Relaxed structures from a DFT study of Ti on an outer site of S in free-standing monolayer TiS3

They can include metastable forms and reference structures, such as a clean host or a free molecule. Learned potentials proposed many of the starting structures, and made any amorphous part.

A slab (S143Ti49, charge +1, net moment 1 μB), relaxed in rev-vdW-DF2:
192
Lattice="20.3789 0 0 0 19.9702 0 0 0 22" pbc="T T F"
S 0.014 1.502 8.048
S 3.383 1.503 8.047
S 6.8 1.482 8.003
S 10.19 1.461 8.042
S 13.584 1.461 8.042
S 16.975 1.482 8.002
S 6.835 3.538 8.026
S 10.199 3.516 8.045
S 13.576 3.516 8.045
S 16.941 3.538 8.027
S 3.425 3.557 7.992
S 20.351 3.556 7.992
S 0.007 6.471 8.102
S 3.39 6.472 8.102
S 6.788 6.479 8.064
S 10.188 6.463 8.064
S 13.588 6.464 8.063
S 16.987 6.479 8.064
S 0.003 8.525 8.086
S 3.395 8.526 8.086
S 6.798 8.534 8.075
S 10.192 8.519 8.065
S 13.584 8.52 8.065
S 16.978 8.534 8.075
S 0.002 11.449 8.103
S 3.395 11.45 8.102
S 6.787 11.447 8.095
S 10.188 11.446 8.084
S 13.588 11.446 8.084
S 16.989 11.448 8.095
S 0.005 13.504 8.124
S 3.393 13.504 8.124
S 6.785 13.502 8.103
S 10.187 13.501 8.086
S 13.59 13.501 8.086
S 16.991 13.502 8.103
S 0.006 16.438 8.104
S 3.39 16.438 8.103
S 6.786 16.419 8.083
S 10.188 16.426 8.067
S 13.587 16.427 8.067
S 16.989 16.418 8.084
S 6.776 18.475 8.093
S 10.184 18.483 8.068
S 13.593 18.483 8.068
S 17.002 18.475 8.091
S 0.039 18.493 8.188
S 3.36 18.493 8.19
Ti 5.145 2.527 9.498
Ti 8.507 2.492 9.547
Ti 11.888 2.487 9.548
Ti 15.268 2.492 9.547
Ti 18.63 2.525 9.498
Ti 1.699 2.601 9.51
Ti 1.698 7.5 9.596
Ti 5.108 7.505 9.576
Ti 8.5 7.493 9.566
Ti 11.888 7.488 9.563
Ti 15.276 7.493 9.566
Ti 18.668 7.505 9.576
Ti 1.698 12.46 9.613
Ti 5.098 12.467 9.607
Ti 8.495 12.471 9.588
Ti 11.888 12.473 9.581
Ti 15.281 12.472 9.588
Ti 18.678 12.468 9.608
Ti 5.117 17.44 9.599
Ti 18.658 17.441 9.599
Ti 8.503 17.451 9.573
Ti 11.888 17.459 9.565
Ti 15.272 17.452 9.573
Ti 1.697 17.383 9.654
S 5.148 0.006 10.416
S 18.622 0.005 10.413
S 5.13 5.02 10.44
S 8.499 4.991 10.445
S 11.888 4.986 10.444
S 15.277 4.991 10.445
S 18.645 5.02 10.44
S 8.491 19.959 10.446
S 11.887 19.959 10.444
S 15.281 19.959 10.446
S 1.698 5 10.491
S 1.698 9.972 10.504
S 5.094 9.978 10.495
S 8.493 9.98 10.479
S 11.888 9.979 10.473
S 15.283 9.98 10.479
S 18.682 9.978 10.495
S 1.698 14.942 10.525
S 5.093 14.952 10.508
S 8.492 14.965 10.483
S 11.888 14.97 10.475
S 15.284 14.966 10.483
S 18.683 14.954 10.508
S 1.7 0.227 10.604
S 6.809 2.491 11.325
S 10.194 2.489 11.333
S 13.582 2.489 11.333
S 16.966 2.491 11.325
S 3.51 2.657 11.317
S 20.267 2.653 11.317
S 10.193 7.484 11.347
S 13.583 7.484 11.347
S 3.405 7.481 11.371
S 6.805 7.488 11.354
S 16.971 7.488 11.354
S 20.371 7.481 11.371
S 0.002 12.461 11.397
S 3.395 12.461 11.396
S 6.801 12.469 11.376
S 10.193 12.475 11.365
S 13.583 12.475 11.365
S 16.976 12.47 11.377
S 0.002 17.395 11.423
S 3.399 17.388 11.424
S 6.805 17.459 11.369
S 10.193 17.469 11.353
S 13.584 17.469 11.353
S 16.973 17.46 11.369
Ti 10.204 0.005 12.233
Ti 13.573 0.005 12.233
Ti 3.47 5.001 12.229
Ti 6.833 4.996 12.236
Ti 10.201 4.988 12.23
Ti 13.574 4.988 12.23
Ti 16.943 4.996 12.235
Ti 20.305 5 12.228
Ti 3.602 19.697 12.166
Ti 20.173 19.713 12.162
Ti 6.849 19.95 12.245
Ti 16.927 19.951 12.244
Ti 3.403 9.969 12.282
Ti 6.804 9.974 12.266
Ti 10.194 9.976 12.256
Ti 13.582 9.976 12.256
Ti 16.972 9.975 12.266
Ti 20.373 9.969 12.282
Ti 3.404 14.93 12.312
Ti 20.372 14.933 12.312
Ti 6.808 14.955 12.272
Ti 10.196 14.971 12.259
Ti 13.58 14.971 12.259
Ti 16.969 14.956 12.272
Ti 1.701 1.863 12.494
S 5.044 0.965 13.706
S 11.887 1.03 13.742
S 18.729 0.97 13.707
S 5.136 3.958 13.74
S 8.509 3.952 13.727
S 11.888 3.957 13.731
S 15.268 3.953 13.727
S 18.642 3.959 13.741
S 1.696 5.889 13.728
S 5.124 6.012 13.75
S 8.512 6.009 13.745
S 11.887 6.013 13.734
S 15.263 6.009 13.744
S 18.65 6.013 13.747
S 8.537 18.935 13.735
S 11.888 18.943 13.727
S 15.239 18.936 13.735
S 1.7 19.88 13.749
S 8.484 1.022 13.751
S 15.291 1.023 13.751
S 1.699 8.915 13.756
S 5.106 8.939 13.769
S 8.5 8.942 13.756
S 11.888 8.946 13.754
S 15.276 8.943 13.756
S 18.671 8.94 13.771
S 1.698 10.973 13.799
S 5.103 10.993 13.776
S 8.499 10.998 13.765
S 11.888 11.002 13.757
S 15.276 10.998 13.765
S 18.672 10.994 13.775
S 5.125 13.916 13.789
S 8.511 13.937 13.764
S 11.889 13.944 13.757
S 15.267 13.937 13.764
S 18.653 13.919 13.79
S 1.698 13.968 13.847
S 1.699 16.026 13.768
S 5.099 15.97 13.787
S 8.493 15.993 13.768
S 11.887 16.001 13.761
S 15.282 15.993 13.768
S 18.675 15.973 13.787
S 5.188 18.885 13.829
S 18.591 18.89 13.826
S 1.702 3.832 14.008

A slab (S143Ti49, net moment 2 μB), relaxed in rev-vdW-DF2:
192
Lattice="20.3789 0 0 0 19.9702 0 0 0 22" pbc="T T F"
S 0.006 1.5 8.121
S 3.391 1.5 8.121
S 6.798 1.495 8.081
S 10.188 1.468 8.116
S 13.587 1.468 8.116
S 16.977 1.494 8.08
S 10.193 3.525 8.116
S 13.582 3.525 8.116
S 3.416 3.558 8.074
S 6.817 3.553 8.112
S 16.958 3.553 8.112
S 20.359 3.558 8.074
S 0.004 6.468 8.132
S 3.394 6.467 8.133
S 6.793 6.469 8.123
S 10.189 6.46 8.129
S 13.587 6.461 8.129
S 16.983 6.469 8.124
S -0.002 8.524 8.11
S 3.398 8.524 8.11
S 6.803 8.526 8.125
S 10.192 8.517 8.13
S 13.583 8.517 8.13
S 16.972 8.526 8.125
S 0.004 11.445 8.131
S 3.392 11.444 8.132
S 6.786 11.439 8.138
S 10.187 11.443 8.131
S 13.588 11.443 8.132
S 16.989 11.439 8.139
S 0.001 13.502 8.134
S 3.395 13.501 8.133
S 6.791 13.495 8.133
S 10.189 13.499 8.134
S 13.587 13.499 8.134
S 16.984 13.495 8.133
S 0.008 16.437 8.143
S 3.387 16.436 8.144
S 6.786 16.421 8.129
S 10.188 16.43 8.119
S 13.586 16.43 8.119
S 16.988 16.421 8.129
S 6.787 18.479 8.132
S 10.187 18.488 8.12
S 13.589 18.489 8.121
S 16.989 18.479 8.131
S 0.017 18.496 8.187
S 3.38 18.495 8.186
Ti 5.135 2.529 9.581
Ti 8.501 2.503 9.621
Ti 11.887 2.496 9.618
Ti 15.274 2.503 9.621
Ti 18.64 2.528 9.58
Ti 1.698 2.585 9.568
Ti 1.698 7.504 9.625
Ti 5.095 7.506 9.618
Ti 8.491 7.491 9.629
Ti 11.888 7.487 9.63
Ti 15.285 7.491 9.629
Ti 18.681 7.506 9.617
Ti 1.698 12.464 9.642
Ti 5.084 12.468 9.637
Ti 8.487 12.468 9.633
Ti 11.888 12.469 9.632
Ti 15.288 12.468 9.633
Ti 18.691 12.468 9.637
Ti 5.109 17.445 9.633
Ti 18.666 17.446 9.634
Ti 8.5 17.453 9.623
Ti 11.887 17.46 9.619
Ti 15.275 17.454 9.624
Ti 1.698 17.434 9.664
S 5.159 0.009 10.46
S 18.613 0.009 10.459
S 1.698 5.028 10.546
S 5.085 5.019 10.543
S 8.493 4.991 10.52
S 11.888 4.987 10.518
S 15.282 4.991 10.52
S 18.69 5.019 10.543
S 1.698 9.961 10.529
S 5.079 9.981 10.547
S 8.493 9.98 10.531
S 11.888 9.979 10.53
S 15.282 9.98 10.531
S 18.697 9.981 10.547
S 1.698 14.954 10.541
S 5.091 14.955 10.538
S 8.493 14.968 10.525
S 11.887 14.972 10.522
S 15.282 14.968 10.525
S 18.684 14.956 10.538
S 8.495 19.965 10.505
S 11.887 19.964 10.505
S 15.278 19.965 10.505
S 1.699 0.127 10.583
S 6.791 2.492 11.396
S 10.19 2.49 11.4
S 13.586 2.49 11.4
S 16.984 2.492 11.396
S 3.474 2.646 11.397
S 20.301 2.645 11.396
S 3.415 7.494 11.389
S 6.791 7.488 11.404
S 10.189 7.483 11.406
S 13.586 7.483 11.406
S 16.984 7.488 11.404
S 20.36 7.493 11.389
S 0.004 12.469 11.412
S 3.393 12.469 11.412
S 6.791 12.471 11.41
S 10.19 12.476 11.408
S 13.585 12.476 11.408
S 16.984 12.472 11.411
S 0.005 17.395 11.445
S 3.393 17.393 11.445
S 6.796 17.459 11.407
S 10.19 17.469 11.401
S 13.585 17.469 11.401
S 16.979 17.459 11.407
Ti 3.581 19.71 12.194
Ti 20.194 19.716 12.193
Ti 10.199 0.004 12.288
Ti 13.576 0.004 12.288
Ti 6.787 5.005 12.299
Ti 10.19 4.991 12.296
Ti 13.586 4.991 12.296
Ti 16.989 5.005 12.298
Ti 6.769 9.976 12.304
Ti 10.184 9.98 12.305
Ti 13.591 9.98 12.305
Ti 17.007 9.976 12.304
Ti 0.014 14.92 12.345
Ti 3.382 14.919 12.345
Ti 6.791 14.951 12.305
Ti 10.19 14.969 12.301
Ti 13.585 14.969 12.301
Ti 16.984 14.952 12.305
Ti 6.836 19.947 12.294
Ti 16.939 19.948 12.294
Ti 0.046 5.071 12.406
Ti 3.35 5.072 12.406
Ti 0.063 9.935 12.38
Ti 3.334 9.935 12.38
Ti 1.698 1.882 12.627
S 5.031 0.961 13.746
S 18.742 0.964 13.745
S 1.698 6.406 13.702
S 1.699 11.115 13.699
S 8.478 1.018 13.803
S 11.888 1.027 13.798
S 15.298 1.018 13.804
S 5.101 3.99 13.83
S 8.488 3.959 13.79
S 11.887 3.961 13.797
S 15.287 3.96 13.79
S 18.673 3.99 13.831
S 5.13 6.042 13.834
S 8.503 6.015 13.803
S 11.889 6.017 13.796
S 15.274 6.015 13.803
S 18.646 6.042 13.833
S 1.698 8.672 13.777
S 5.108 8.943 13.838
S 8.49 8.948 13.8
S 15.284 8.948 13.8
S 18.667 8.943 13.839
S 11.887 8.952 13.805
S 5.084 10.994 13.813
S 8.484 11.002 13.807
S 11.888 11.007 13.806
S 15.292 11.002 13.807
S 18.692 10.995 13.814
S 5.117 13.912 13.824
S 8.503 13.935 13.801
S 11.887 13.943 13.799
S 15.272 13.935 13.801
S 18.659 13.914 13.824
S 1.698 16.031 13.778
S 5.089 15.967 13.814
S 8.484 15.991 13.805
S 11.887 15.999 13.803
S 15.291 15.991 13.805
S 18.686 15.968 13.813
S 8.531 18.93 13.786
S 11.886 18.939 13.782
S 15.242 18.93 13.786
S 1.699 19.809 13.778
S 1.697 3.755 13.926
S 1.698 13.924 13.865
S 5.177 18.882 13.863
S 18.598 18.884 13.863

A slab (S143Ti49, charge -1, net moment 1 μB), relaxed in rev-vdW-DF2:
192
Lattice="20.3789 0 0 0 19.9702 0 0 0 22" pbc="T T F"
S 0.013 1.502 8.132
S 3.383 1.502 8.133
S 6.788 1.494 8.091
S 10.185 1.467 8.125
S 13.59 1.467 8.125
S 16.987 1.494 8.091
S 10.192 3.524 8.128
S 13.582 3.524 8.127
S 3.415 3.559 8.074
S 6.816 3.552 8.121
S 16.959 3.552 8.12
S 20.36 3.559 8.074
S 0.005 6.468 8.148
S 3.393 6.467 8.148
S 6.791 6.469 8.137
S 10.189 6.459 8.142
S 13.588 6.459 8.142
S 16.985 6.469 8.137
S 3.398 8.524 8.121
S 6.802 8.528 8.139
S 10.191 8.517 8.143
S 13.582 8.517 8.143
S 16.971 8.528 8.139
S 20.375 8.525 8.122
S 0.006 11.445 8.145
S 3.392 11.445 8.146
S 10.188 11.442 8.145
S 13.59 11.442 8.145
S 0.001 13.503 8.149
S 3.394 13.502 8.149
S 6.791 13.496 8.15
S 10.188 13.5 8.149
S 13.586 13.5 8.149
S 16.983 13.497 8.15
S 6.784 16.423 8.138
S 10.188 16.431 8.128
S 13.588 16.431 8.128
S 16.992 16.423 8.138
S 6.785 18.482 8.148
S 10.186 18.49 8.134
S 13.589 18.49 8.134
S 16.991 18.482 8.148
S 6.786 11.439 8.152
S 16.992 11.439 8.152
S 0.012 16.439 8.159
S 3.385 16.438 8.159
S 0.02 18.499 8.207
S 3.377 18.498 8.206
Ti 5.124 2.532 9.596
Ti 8.494 2.501 9.634
Ti 11.887 2.493 9.631
Ti 15.281 2.501 9.634
Ti 18.65 2.532 9.595
Ti 1.698 2.594 9.591
Ti 1.698 7.505 9.64
Ti 5.094 7.505 9.634
Ti 8.489 7.49 9.645
Ti 11.888 7.485 9.645
Ti 15.286 7.49 9.645
Ti 18.681 7.506 9.634
Ti 8.487 12.468 9.65
Ti 11.888 12.47 9.648
Ti 15.289 12.468 9.65
Ti 8.498 17.454 9.638
Ti 11.888 17.461 9.633
Ti 15.278 17.454 9.638
Ti 1.698 12.465 9.66
Ti 5.083 12.468 9.654
Ti 18.692 12.469 9.654
Ti 1.698 17.433 9.688
Ti 5.109 17.446 9.651
Ti 18.667 17.446 9.651
S 5.151 0.007 10.478
S 18.623 0.007 10.478
S 8.491 4.992 10.533
S 11.888 4.988 10.53
S 15.284 4.993 10.533
S 1.698 9.961 10.545
S 8.493 9.98 10.546
S 11.888 9.979 10.544
S 15.282 9.98 10.546
S 8.492 14.966 10.539
S 11.888 14.971 10.536
S 15.283 14.966 10.54
S 8.492 19.963 10.519
S 11.887 19.962 10.518
S 15.283 19.963 10.519
S 1.698 0.132 10.611
S 1.698 5.034 10.558
S 5.086 5.021 10.555
S 18.69 5.022 10.555
S 5.077 9.98 10.564
S 18.698 9.981 10.564
S 1.698 14.951 10.558
S 5.091 14.951 10.554
S 18.685 14.952 10.554
S 6.795 2.494 11.409
S 10.19 2.491 11.411
S 13.585 2.492 11.411
S 16.98 2.494 11.409
S 3.476 2.657 11.404
S 20.298 2.657 11.403
S 3.414 7.496 11.404
S 6.791 7.49 11.418
S 10.189 7.484 11.42
S 13.586 7.484 11.419
S 16.985 7.49 11.418
S 20.361 7.496 11.404
S 0.004 12.467 11.427
S 3.392 12.467 11.427
S 6.791 12.471 11.425
S 10.19 12.476 11.423
S 13.585 12.476 11.423
S 16.984 12.471 11.425
S 6.799 17.459 11.422
S 10.191 17.47 11.414
S 13.585 17.47 11.414
S 16.977 17.459 11.422
S -0.001 17.386 11.464
S 3.399 17.386 11.464
Ti 3.579 19.697 12.215
Ti 20.196 19.699 12.215
Ti 10.197 0.007 12.3
Ti 13.578 0.008 12.3
Ti 6.785 5.003 12.31
Ti 10.189 4.988 12.306
Ti 13.587 4.989 12.306
Ti 16.99 5.004 12.31
Ti 6.767 9.975 12.317
Ti 10.183 9.979 12.317
Ti 13.592 9.98 12.317
Ti 17.008 9.975 12.317
Ti 6.791 14.952 12.318
Ti 10.19 14.971 12.313
Ti 13.586 14.972 12.313
Ti 16.985 14.953 12.318
Ti 6.832 19.949 12.309
Ti 16.943 19.949 12.309
Ti 0.046 5.072 12.413
Ti 3.35 5.072 12.413
Ti 0.067 9.933 12.399
Ti 3.329 9.932 12.399
Ti 0.015 14.916 12.361
Ti 3.382 14.915 12.361
Ti 1.697 1.874 12.626
S 1.699 6.409 13.73
S 1.698 11.125 13.712
S 5.025 0.962 13.762
S 8.473 1.019 13.823
S 11.887 1.029 13.814
S 15.302 1.019 13.823
S 18.75 0.964 13.761
S 5.1 3.988 13.841
S 8.488 3.957 13.802
S 11.888 3.958 13.808
S 15.288 3.957 13.801
S 18.675 3.989 13.841
S 5.129 6.041 13.849
S 8.502 6.013 13.817
S 11.887 6.015 13.809
S 15.273 6.013 13.818
S 18.647 6.042 13.849
S 1.697 8.65 13.79
S 8.492 8.946 13.814
S 15.284 8.946 13.813
S 11.888 8.95 13.818
S 5.082 10.994 13.83
S 8.482 11.001 13.823
S 11.887 11.007 13.821
S 15.292 11.001 13.823
S 18.692 10.995 13.829
S 5.12 13.911 13.842
S 8.506 13.935 13.816
S 11.889 13.944 13.812
S 15.271 13.935 13.815
S 18.656 13.912 13.843
S 1.698 16.029 13.794
S 5.088 15.967 13.829
S 8.483 15.992 13.82
S 11.887 16.002 13.818
S 15.292 15.992 13.821
S 18.688 15.968 13.828
S 8.534 18.931 13.799
S 11.888 18.941 13.793
S 15.241 18.931 13.798
S 1.699 19.809 13.799
S 1.697 3.756 13.926
S 5.109 8.942 13.856
S 18.666 8.943 13.856
S 1.699 13.916 13.882
S 5.183 18.883 13.888
S 18.592 18.885 13.889
